Relaxed structures from a DFT study of these cases:
- N on O's site near the interface of amorphous HfO2 on amorphous InGaZn4O7
- N on O's site with added H near the interface of amorphous HfO2 on amorphous InGaZn4O7

They can include metastable forms and reference structures, such as a clean host or a free molecule. Learned potentials proposed many of the starting structures, and made any amorphous part.

A periodic cell (Ga11HHf40In11NO156Zn44), relaxed in r2SCAN:
264
Lattice="11 0 0 0 11 0 0 0 26.5684" pbc="T T T"
O 4.372 8.605 0.104
O 2.934 6.448 0.631
O 10.93 7.112 0.559
In 1.399 2.535 0.844
O 6.731 8.957 0.918
O 9.671 9.483 0.9
Zn 7.305 7.104 1.118
Zn 0.075 10.804 1.058
O 1.848 9.981 1.24
O 6.14 5.548 1.298
Zn 5.865 1.785 1.417
Zn 2.826 8.358 1.399
O 1.234 4.492 1.455
O 5.144 10.97 1.514
In 7.94 10.489 1.62
O 10.78 1.567 2.047
Zn 4.386 5.989 1.956
Zn 3.277 0.063 2.062
Zn 10.121 7.906 2.187
O 7.719 1.414 2.37
O 2.559 1.841 2.45
O 5.309 3.253 2.514
Zn 5.478 9.125 2.511
O 8.841 4.091 2.71
Zn 6.859 4.344 2.675
Ga 9.225 2.327 2.841
O 8.376 7.258 2.792
O 4.159 7.79 2.84
Zn 1.38 5.167 3.203
O 3.371 5.401 3.568
O 0.044 6.519 3.629
O 6.977 9.931 3.583
Zn 0.919 1.815 3.712
In 3.672 3.208 3.711
O 10.215 9.198 3.914
O 3.922 10.586 3.939
In 8.963 5.699 4.131
Zn 5.737 0.305 4.291
O 1.647 3.518 4.406
O 6.971 4.934 4.55
O 2.111 8.363 4.51
Zn 8.163 8.662 4.472
O 9.874 1.838 4.583
Ga 3.507 7.015 4.558
Ga 0.331 7.957 4.759
Zn 9.971 10.918 4.827
O 5 2.112 5.002
O 1.211 0.315 5.061
Ga 2.642 10.06 5.078
Zn 6.397 3.375 5.477
O 8.191 7.147 5.692
O 4.95 7.336 5.653
Zn 1.018 4.716 5.888
O 10.035 5.019 5.856
Zn 9.509 3.136 6.149
Zn 6.455 6.138 6.078
O 8.773 10.027 6.112
O 2.361 6.115 6.219
O 5.797 10.811 6.253
Zn 5.073 8.984 6.537
Ga 1.118 1.374 6.624
O 0.075 7.887 6.578
Zn 4.672 1.389 6.754
O 7.748 2.768 6.779
O 3.137 9.476 6.822
O 0.468 3.062 6.912
O 5.334 4.555 6.896
Ga 7.347 10.415 7.162
In 9.413 6.582 7.347
O 2.807 1.13 7.354
Zn 3.698 5.346 7.442
Zn 10.331 9.514 7.436
H 9.921 0.895 7.509
Zn 1.991 7.72 7.493
N 10.815 0.418 7.648
O 7.564 5.661 8.075
O 6.448 8.902 8.072
In 6.646 3.641 8.351
Ga 2.678 10.505 8.446
O 5.204 2.042 8.512
O 7.722 0.262 8.741
Zn 0.628 3.898 8.71
O 10.638 5.562 8.751
O 3.556 6.981 8.769
O 9.414 8.391 8.825
O 1.368 9.202 8.758
O 2.595 4.205 8.896
Zn 3.321 2.41 9.213
Zn 4.784 8.422 9.235
Ga 0.229 0.944 9.439
O 4.205 10.273 9.55
Zn 5.791 0.555 9.59
O 2.039 0.812 9.807
O 10.673 2.621 9.845
In 6.81 6.279 9.858
In 7.795 9.375 9.921
O 5.302 4.877 10.12
Zn 8.304 1.399 10.44
O 7.397 3.168 10.416
In 3.281 5.588 10.421
In 10.991 8.98 10.364
Ga 10.358 5.925 10.5
O 10.12 10.917 10.457
O 6.139 8.046 10.67
O 8.527 6.114 11.022
O 0.646 7.125 11.026
O 6.939 0.046 11.118
O 4.069 2.098 11.053
Zn 5.588 3.332 11.376
In 3.37 0.004 11.511
O 9.015 8.891 11.595
Zn 8.523 4.212 11.681
Zn 10.822 2.628 11.788
O 10.513 4.563 11.758
O 1.621 9.821 11.912
O 3.771 6.986 11.981
O 2.356 4.643 12.104
Zn 2.122 7.988 12.186
O 9.105 1.654 12.333
Zn 9.473 10.69 12.315
Zn 2.758 2.695 12.395
Ga 5.231 7.984 12.483
O 4.792 9.752 12.515
Zn 8.397 7.413 12.644
O 1.059 1.816 12.98
Zn 6.414 10.821 12.974
Zn 0.635 5.452 13.119
O 5.184 3.999 13.193
O 6.577 7.044 13.338
O 3.773 0.906 13.471
O 8.224 4.122 13.592
Zn 3.529 5.07 13.66
Zn 1.102 10.87 13.705
O 6.582 1.63 13.834
O 1.45 7.138 13.776
Ga 8.307 2.295 13.93
O 9.629 6.677 13.936
O 10.26 9.99 13.918
Zn 6.517 5.104 13.959
O 7.209 9.592 14.285
O 2.967 3.178 14.392
Zn 10.816 8.146 14.376
Zn 4.11 10.257 14.61
Hf 4.828 2.23 14.705
O 10.962 4.272 14.656
O 4.557 8.233 14.714
O 2.212 9.709 14.881
Hf 1.147 2.679 15.005
O 9.376 1.546 15.225
Hf 9.304 5.252 15.362
O 3.134 5.747 15.442
Hf 2.629 7.711 15.436
Hf 8.784 10.319 15.408
Hf 6.531 7.868 15.529
O 1.032 0.841 15.614
O 7.278 5.913 15.585
O 4.783 0.685 16.043
O 5.101 3.762 16.06
O 8.495 8.351 16.131
O 8.195 3.757 16.24
O 0.697 7.914 16.186
O 7.559 0.466 16.547
O 10.3 9.978 16.64
O 1.851 3.304 16.813
Hf 1.357 10.268 16.89
O 5.393 6.575 17.01
O 5.912 9.102 17.026
Hf 3.395 4.633 17.149
O 9.827 6.019 17.137
O 2.949 8.79 17.19
Hf 8.742 2.071 17.261
Hf 6.608 4.72 17.382
Hf 10.144 8.018 17.498
Hf 5.866 0.075 17.686
O 1.974 0.693 18.107
O 10.258 3.506 18.073
Hf 4.499 7.922 18.203
O 10.176 1.018 18.304
O 2.983 6.241 18.321
O 7.248 2.875 18.351
Hf 0.919 2.293 18.528
O 4.898 4.279 18.517
O 7.691 5.813 18.738
O 0.386 9.374 18.661
O 8.78 8.666 18.931
O 7.515 0.308 19.012
O 4.748 9.88 18.981
O 5.091 1.49 19.215
O 2.325 3.804 19.21
Hf 9.572 5.109 19.193
O 0.268 6.821 19.302
Hf 9.369 10.606 19.593
O 5.644 7.415 19.843
Hf 4.19 3.221 20.098
Hf 1.835 5.667 20.094
Hf 7.215 1.996 20.346
Hf 7.671 7.694 20.308
O 8.658 3.639 20.395
Hf 1.081 8.777 20.408
O 0.646 1.984 20.524
O 2.749 7.557 20.637
O 2.403 10.305 20.618
Hf 4.36 10.969 20.573
O 10.956 4.661 20.735
O 8.994 1.128 20.857
O 8.98 6.396 20.942
O 5.894 3.422 21.113
O 10.882 10.341 21.072
O 3.345 1.664 21.215
O 3.555 4.974 21.204
O 8.354 9.519 21.295
O 6.169 0.514 21.434
Hf 10.034 2.743 21.571
Hf 4.692 7.372 21.683
Hf 1.586 0.719 21.888
O 4.72 9.437 21.896
O 10.955 7.97 22.068
O 6.717 7.977 22.167
O 1.397 5.918 22.319
Hf 10.204 5.895 22.489
O 5.739 5.879 22.64
O 7.827 2.525 22.669
Hf 6.604 10.032 22.722
O 1.703 3.186 22.923
Hf 9.906 9.867 22.882
O 10.817 1.142 22.952
Hf 6.527 4.062 22.987
Hf 2.913 4.623 23.136
O 1.58 9.715 23.065
O 10.292 3.939 23.206
O 8.27 5.48 23.448
O 3.574 7.323 23.375
Hf 1.541 7.693 23.473
O 4.605 3.465 23.624
O 8.287 10.881 23.571
O 2.32 0.961 23.843
O 8.847 8.253 23.785
Hf 7.107 7.072 24.103
O 5.721 0.577 24.23
Hf 0.517 2.443 24.5
O 10.945 6.71 24.487
O 6.073 8.886 24.506
Hf 7.734 1.496 24.664
O 2.441 5.668 24.824
O 10.739 9.702 24.802
Hf 4.038 1.871 24.855
Zn 9.126 4.131 24.903
O 7.173 3.572 24.979
O 9.524 2.089 25.109
Hf 1.817 10.402 25.109
O 5.592 6.096 25.241
O 2.1 8.365 25.311
Hf 3.904 7.135 25.464
O 2.382 2.918 25.581
O 10.972 4.097 25.735
Hf 9.83 8.098 25.663
O 3.667 0.025 25.779
O 8.166 7.005 25.923
O 0.773 0.908 26.075
Hf 5.557 10.172 26.06
O 7.278 0.383 26.335
Zn 5.891 4.388 26.268
O 5.106 2.587 26.356
Hf 1.071 5.655 26.379

A periodic cell (Ga11HHf40In11NO156Zn44, charge +4, net moment 2 μB), relaxed in r2SCAN:
264
Lattice="11 0 0 0 11 0 0 0 26.5684" pbc="T T T"
O 4.365 8.555 0.219
O 10.952 7.118 0.595
In 1.507 2.479 0.815
O 9.712 9.518 0.848
O 2.832 6.456 0.857
O 6.79 8.906 0.937
Zn 0.202 10.75 1.012
Zn 7.384 7.054 1.073
O 6.245 5.507 1.343
Zn 5.908 1.75 1.388
O 1.126 4.41 1.426
Zn 2.824 8.393 1.472
In 7.969 10.496 1.558
O 5.16 10.931 1.565
O 1.831 9.963 1.753
O 10.896 1.517 1.986
Zn 4.541 6.029 1.98
Zn 10.188 8.053 2.116
Zn 3.355 0.065 2.242
O 7.806 1.361 2.419
O 2.641 1.914 2.534
Zn 5.512 9.1 2.484
O 5.457 3.214 2.562
O 8.945 4.014 2.648
Zn 1.814 5.629 2.636
Zn 6.992 4.305 2.697
Ga 9.347 2.253 2.764
O 8.589 7.102 2.765
O 4.245 7.738 2.942
Zn 1.022 1.701 3.639
O 3.489 5.299 3.609
O 7.07 9.838 3.577
In 3.852 3.146 3.797
O 0.398 6.224 3.901
O 10.32 9.048 3.949
In 9.26 5.527 4.047
O 4.078 10.623 4.108
Zn 8.167 8.438 4.187
Zn 5.944 0.191 4.403
O 10.106 1.811 4.494
O 7.276 4.923 4.648
Ga 3.699 6.981 4.65
O 2.25 8.333 4.684
Ga 0.478 7.87 4.795
Zn 10.3 10.847 4.784
O 5.28 2.041 4.994
O 1.958 3.088 5.047
O 1.327 0.238 5.155
Ga 2.793 10.024 5.188
Zn 1.173 4.911 5.422
Zn 6.56 3.378 5.464
O 8.479 7.269 5.728
O 5.17 7.408 5.697
O 10.235 4.662 5.869
O 2.572 6.082 6.096
Zn 6.593 6.146 6.073
Zn 9.683 2.787 6.171
O 9.036 10.566 6.191
Ga 1.626 1.735 6.279
O 6.154 10.829 6.486
O 0.133 7.688 6.61
Zn 4.944 1.382 6.745
O 7.84 2.434 6.822
O 5.373 4.498 6.802
Zn 5.386 8.995 6.765
Zn 9.272 8.844 6.853
O 3.311 9.491 6.961
Ga 7.782 0.548 7.101
O 3.088 1.224 7.243
In 9.583 6.181 7.284
Zn 2.048 7.625 7.34
O 0.248 2.119 7.44
Zn 3.746 5.289 7.447
O 7.633 5.554 7.896
O 0.394 10.303 7.853
In 6.577 3.79 8.424
O 6.168 8.429 8.445
Ga 2.983 10.694 8.386
O 5.293 2.125 8.502
N 1.121 9.473 8.468
O 9.035 8.036 8.589
Zn 0.594 3.709 8.73
O 3.314 6.971 8.708
O 2.534 4.189 8.819
O 10.724 5.386 8.791
O 8.12 0.28 8.888
Zn 3.332 2.481 9.132
Ga 0.235 1.001 9.214
In 6.915 6.659 9.543
O 2.066 0.891 9.583
Zn 4.471 8.294 9.685
O 4.25 10.324 9.691
O 10.456 2.502 9.898
O 5.348 5.108 9.936
In 7.215 9.622 9.931
Zn 5.602 1.091 10.024
In 10.302 8.815 9.997
Zn 8.354 1.6 10.392
O 7.34 3.298 10.423
In 3.251 5.62 10.374
Ga 10.361 5.887 10.493
O 10.662 10.776 10.502
O 0.462 7.334 10.806
O 8.524 6.197 10.88
O 6.139 8.058 10.946
O 4.119 2.23 10.972
O 6.816 0.296 11.177
H 1.011 10.405 11.346
Zn 5.571 3.677 11.365
O 8.722 9.072 11.394
O 3.656 7.456 11.5
In 3.495 0.11 11.597
Zn 8.454 4.388 11.691
Zn 10.787 2.631 11.825
O 10.536 4.586 11.764
Zn 1.886 8.082 11.968
O 1.707 10.06 11.975
O 2.458 4.752 12.112
Zn 9.474 10.725 12.176
O 9.082 1.643 12.284
Zn 2.783 2.761 12.455
Zn 8.227 7.515 12.543
Ga 5.1 8.031 12.636
O 4.803 9.868 12.662
O 1.057 1.914 13.017
Zn 6.446 10.893 13.072
O 5.145 4.091 13.185
Zn 0.578 5.514 13.164
O 3.757 1.087 13.43
O 6.498 7.03 13.401
O 8.212 4.156 13.567
O 1.429 7.23 13.607
Zn 3.501 5.067 13.802
O 9.53 6.728 13.816
O 10.236 10.018 13.794
Zn 0.989 0.027 13.874
O 6.583 1.699 13.881
Ga 8.316 2.333 13.907
Zn 6.508 5.118 14.018
O 7.255 9.573 14.234
Zn 10.735 8.168 14.304
O 2.953 3.251 14.45
O 4.489 8.184 14.594
Zn 4.069 10.323 14.633
Hf 4.839 2.294 14.747
O 10.945 4.37 14.665
O 2.175 9.805 14.893
Hf 1.134 2.796 15.073
O 9.382 1.55 15.176
Hf 9.279 5.349 15.372
Hf 2.527 7.769 15.376
Hf 8.796 10.331 15.377
O 3.046 5.818 15.496
Hf 6.526 7.87 15.519
O 7.275 5.934 15.63
O 1.013 0.958 15.691
O 4.762 0.705 16.005
O 5.102 3.846 16.038
O 0.61 7.753 16.058
O 8.484 8.362 16.123
O 8.232 3.789 16.204
O 7.579 0.453 16.534
O 10.375 9.942 16.515
O 1.833 3.409 16.86
O 5.84 9.133 16.938
O 5.355 6.58 16.999
Hf 1.382 10.351 16.953
O 2.891 8.786 17.146
Hf 8.765 2.094 17.217
Hf 3.381 4.732 17.224
O 9.784 6.03 17.185
Hf 6.606 4.715 17.391
Hf 10.152 8.033 17.473
Hf 5.866 0.086 17.672
O 2.011 0.77 18.138
O 10.229 3.504 18.084
Hf 4.474 7.934 18.179
O 10.171 0.989 18.262
O 7.241 2.849 18.298
O 2.999 6.302 18.43
Hf 0.903 2.344 18.548
O 4.893 4.27 18.521
O 0.39 9.386 18.608
O 7.644 5.814 18.763
O 8.778 8.649 18.918
O 4.742 9.885 18.943
O 7.475 0.262 19.005
O 5.101 1.492 19.214
Hf 9.527 5.114 19.215
O 2.309 3.841 19.252
O 0.293 6.861 19.344
Hf 9.339 10.601 19.567
O 5.59 7.424 19.849
Hf 4.173 3.224 20.113
Hf 1.801 5.666 20.186
Hf 7.174 1.965 20.307
Hf 7.637 7.687 20.296
O 8.618 3.618 20.381
Hf 1.041 8.753 20.393
O 0.597 1.994 20.521
O 2.376 10.298 20.54
Hf 4.337 10.95 20.551
O 8.951 1.101 20.844
O 10.913 4.678 20.759
O 2.663 7.545 20.815
O 8.946 6.391 20.948
O 10.845 10.314 21.042
O 5.888 3.399 21.117
O 3.315 1.655 21.165
O 3.563 4.982 21.256
O 8.314 9.497 21.286
O 6.138 0.497 21.439
Hf 9.97 2.719 21.577
Hf 4.669 7.331 21.704
Hf 1.568 0.704 21.82
O 4.675 9.411 21.891
O 10.928 7.94 22.078
O 6.685 7.954 22.179
O 1.37 5.864 22.397
Hf 10.172 5.877 22.497
O 7.846 2.493 22.691
O 5.736 5.855 22.711
Hf 6.544 10.008 22.721
Hf 9.847 9.834 22.833
O 10.821 1.101 22.947
O 1.7 3.191 22.94
Hf 6.522 4.026 22.98
O 1.633 9.683 22.963
O 10.267 3.899 23.209
Hf 2.925 4.607 23.192
O 3.576 7.229 23.435
Hf 1.556 7.691 23.424
O 8.256 5.445 23.459
O 4.607 3.424 23.634
O 8.245 10.822 23.589
O 2.395 0.941 23.748
O 8.835 8.202 23.778
Hf 7.078 7.037 24.107
O 5.691 0.54 24.25
Hf 0.491 2.425 24.472
O 10.983 6.686 24.523
O 6.022 8.846 24.539
Hf 7.737 1.467 24.647
O 10.773 9.648 24.714
Hf 4.051 1.826 24.844
Zn 9.077 4.094 24.892
Hf 1.83 10.396 24.939
O 7.138 3.527 24.987
O 2.499 5.59 24.972
O 9.518 2.027 25.127
O 5.572 6.098 25.332
O 2.136 8.382 25.285
O 2.357 2.875 25.54
Hf 3.868 7.108 25.524
Hf 9.849 8.076 25.615
O 10.909 4.071 25.702
O 3.631 10.966 25.793
O 8.208 6.954 25.904
O 0.839 0.828 26.043
Hf 5.521 10.134 26.07
Zn 5.87 4.354 26.274
Hf 0.978 5.602 26.32
O 7.198 0.408 26.365
O 5.034 2.581 26.404

A periodic cell (Ga11HHf40In11NO156Zn44, charge +4, net moment 2 μB), relaxed in r2SCAN:
264
Lattice="11 0 0 0 11 0 0 0 26.5684" pbc="T T T"
O 4.344 8.547 0.2
O 10.929 7.116 0.623
In 1.599 2.488 0.76
O 2.822 6.453 0.847
O 9.703 9.527 0.881
O 6.762 8.897 0.964
Zn 0.191 10.774 0.982
Zn 7.386 7.064 1.114
Zn 5.915 1.742 1.349
O 1.16 4.395 1.398
O 6.247 5.512 1.368
Zn 2.812 8.4 1.464
In 7.949 10.483 1.583
O 5.173 10.926 1.563
O 1.81 9.965 1.743
O 10.939 1.538 1.939
Zn 4.556 6.07 1.997
Zn 3.357 0.053 2.202
Zn 10.204 8.086 2.153
O 7.822 1.347 2.443
O 2.686 1.917 2.484
O 5.513 3.181 2.573
O 8.964 3.988 2.577
Zn 1.855 5.625 2.604
Zn 5.505 9.12 2.551
Ga 9.379 2.227 2.724
Zn 7.017 4.301 2.701
O 8.611 7.115 2.82
O 4.216 7.754 2.953
Zn 1.058 1.683 3.586
O 3.51 5.303 3.618
O 7.102 9.823 3.598
In 3.885 3.143 3.774
O 0.445 6.233 3.879
In 9.335 5.477 3.954
O 10.343 9.042 3.994
O 4.124 10.602 4.04
Zn 8.207 8.447 4.283
Zn 5.973 0.22 4.382
O 10.142 1.794 4.456
O 7.357 4.939 4.652
Ga 3.694 6.984 4.681
O 2.272 8.34 4.743
Ga 0.51 7.866 4.821
Zn 10.354 10.844 4.823
O 5.284 2.055 5.021
O 1.991 3.096 4.977
O 1.405 0.265 5.113
Ga 2.867 10.032 5.177
Zn 1.212 4.897 5.383
Zn 6.579 3.398 5.452
O 5.175 7.38 5.711
O 10.257 4.657 5.802
O 8.392 7.396 5.914
Zn 9.719 2.78 6.121
O 2.573 6.051 6.133
Zn 6.64 6.167 6.083
Ga 1.702 1.76 6.228
O 9.149 10.59 6.284
O 6.218 10.821 6.427
O 0.104 7.61 6.613
Zn 4.98 1.335 6.767
O 7.883 2.45 6.789
O 5.467 4.505 6.829
Zn 5.444 8.978 6.783
O 3.512 9.657 6.905
Ga 7.804 0.567 7.052
Zn 9.368 8.886 7.062
In 9.562 6.139 7.211
O 3.115 1.326 7.294
O 0.307 2.179 7.357
Zn 3.855 5.336 7.446
Zn 1.883 7.404 7.515
O 0.639 10.119 7.622
O 7.703 5.517 7.984
In 6.646 3.714 8.434
N 1.267 9.388 8.417
Ga 3 10.696 8.358
O 5.398 2.025 8.543
O 6.221 8.367 8.46
Zn 0.774 3.953 8.747
O 10.806 5.575 8.732
O 3.353 6.974 8.722
O 2.682 4.219 8.789
O 8.001 0.346 8.871
O 9.214 8.385 8.892
Ga 0.374 1.289 9.074
Zn 3.438 2.486 9.122
H 9.359 0.095 9.263
O 2.083 0.86 9.586
In 6.853 6.58 9.598
Zn 4.543 8.322 9.7
O 4.191 10.288 9.727
O 10.239 0.055 9.813
O 10.78 2.774 9.894
In 7.52 9.462 9.894
O 5.349 5.064 9.955
Zn 5.5 0.836 10.05
In 10.765 9.073 10.305
In 3.276 5.631 10.403
O 7.358 3.322 10.473
Ga 10.346 6.003 10.453
Zn 8.102 1.549 10.573
O 0.61 7.274 10.818
O 8.521 6.246 10.885
O 4.136 2.17 10.958
O 6.253 8.09 10.979
O 6.851 0.123 11.176
Zn 5.543 3.596 11.373
O 3.733 7.428 11.515
O 8.979 9.127 11.518
In 3.201 0 11.593
Zn 8.484 4.435 11.695
O 10.502 4.667 11.735
Zn 10.8 2.703 11.809
O 1.399 9.914 11.78
O 2.453 4.708 12.093
Zn 1.981 8.074 12.063
O 9.102 1.635 12.3
Zn 2.779 2.72 12.417
Zn 8.276 7.539 12.543
Zn 9.301 10.741 12.453
Ga 5.156 8.048 12.633
O 4.705 9.856 12.628
O 1.032 1.864 12.976
Zn 6.348 10.87 13.07
O 5.115 4.078 13.193
Zn 0.546 5.503 13.153
O 3.703 1.056 13.381
O 6.549 7.051 13.407
O 8.182 4.143 13.556
O 1.439 7.164 13.648
O 6.545 1.696 13.837
Zn 3.444 5.028 13.807
O 9.548 6.707 13.826
Zn 0.972 10.948 13.762
Ga 8.279 2.332 13.943
Zn 6.479 5.134 13.976
O 10.209 9.993 13.96
Zn 10.744 8.132 14.345
O 7.239 9.608 14.258
O 2.904 3.209 14.43
O 10.907 4.299 14.627
O 4.517 8.155 14.589
Zn 4.04 10.326 14.6
Hf 4.789 2.285 14.725
O 2.173 9.749 14.789
Hf 1.087 2.711 15.046
O 9.357 1.546 15.198
Hf 9.246 5.3 15.328
Hf 2.578 7.743 15.354
O 3.016 5.777 15.518
Hf 6.525 7.854 15.54
Hf 8.768 10.284 15.497
O 0.981 0.86 15.635
O 7.239 5.907 15.613
O 4.731 0.683 15.978
O 5.039 3.8 16.057
O 0.65 7.88 16.094
O 8.472 8.324 16.146
O 8.168 3.762 16.185
O 7.537 0.472 16.571
O 10.295 9.95 16.735
O 1.794 3.329 16.838
Hf 1.353 10.26 16.903
O 5.353 6.59 17.002
O 5.855 9.127 16.98
O 9.777 5.993 17.104
O 2.958 8.79 17.077
Hf 8.727 2.106 17.231
Hf 3.313 4.691 17.243
Hf 6.569 4.719 17.378
Hf 10.203 7.948 17.549
Hf 5.811 0.083 17.675
O 1.925 0.691 18.118
O 10.207 3.498 18.067
Hf 4.463 7.93 18.186
O 10.103 1.007 18.325
O 7.212 2.861 18.314
O 2.959 6.301 18.447
Hf 0.86 2.289 18.533
O 4.859 4.296 18.523
O 0.592 9.189 18.623
O 7.649 5.821 18.73
O 7.403 0.245 19.043
O 8.824 8.626 18.966
O 4.683 9.892 18.964
O 5.073 1.501 19.219
O 2.269 3.842 19.215
Hf 9.53 5.106 19.19
O 0.149 6.659 19.236
Hf 9.253 10.608 19.597
O 5.566 7.412 19.867
Hf 4.146 3.25 20.114
Hf 1.738 5.642 20.185
Hf 7.139 1.985 20.316
Hf 7.618 7.666 20.299
O 8.591 3.61 20.393
O 0.547 1.997 20.513
Hf 1.082 8.846 20.487
O 2.374 10.359 20.638
Hf 4.336 10.983 20.577
O 10.867 4.652 20.802
O 8.895 1.107 20.884
O 2.606 7.506 20.871
O 8.886 6.355 20.971
O 10.789 10.331 21.033
O 3.299 1.7 21.148
O 5.863 3.425 21.122
O 3.46 4.89 21.31
O 8.266 9.501 21.305
O 6.113 0.526 21.48
Hf 9.932 2.729 21.582
Hf 4.65 7.339 21.734
Hf 1.55 0.805 21.864
O 4.691 9.411 21.882
O 10.905 7.881 22.063
O 6.677 7.928 22.193
O 1.325 5.791 22.437
Hf 10.113 5.869 22.511
O 7.802 2.511 22.73
O 5.686 5.859 22.737
Hf 6.57 9.986 22.701
O 1.568 3.002 22.857
Hf 9.874 9.836 22.871
O 10.786 1.053 23.011
Hf 6.457 4.03 23.001
O 1.467 9.637 22.964
O 10.201 3.883 23.247
Hf 2.777 4.442 23.215
Hf 1.536 7.625 23.432
O 8.21 5.444 23.493
O 3.58 7.346 23.467
O 4.545 3.396 23.621
O 8.243 10.826 23.6
O 2.544 0.809 23.692
O 8.83 8.203 23.796
Hf 7.056 7.048 24.137
O 5.675 0.561 24.29
Hf 0.344 2.437 24.517
O 10.947 6.694 24.544
O 6.052 8.876 24.542
Hf 7.692 1.461 24.645
Hf 4.05 1.782 24.84
O 10.718 9.698 24.79
Zn 8.988 4.133 24.937
O 2.437 5.62 24.914
Hf 1.809 10.377 24.92
O 7.063 3.517 25.017
O 9.448 2.036 25.217
O 2.078 8.378 25.298
O 2.286 2.926 25.389
O 5.549 6.104 25.355
Hf 3.838 7.1 25.52
Hf 9.83 8.087 25.643
O 10.827 4.115 25.722
O 3.6 10.965 25.848
O 8.188 6.962 25.931
O 0.855 0.859 26.013
Hf 5.503 10.127 26.094
Zn 5.814 4.356 26.309
Hf 0.945 5.617 26.318
O 7.165 0.43 26.397
O 4.911 2.614 26.448
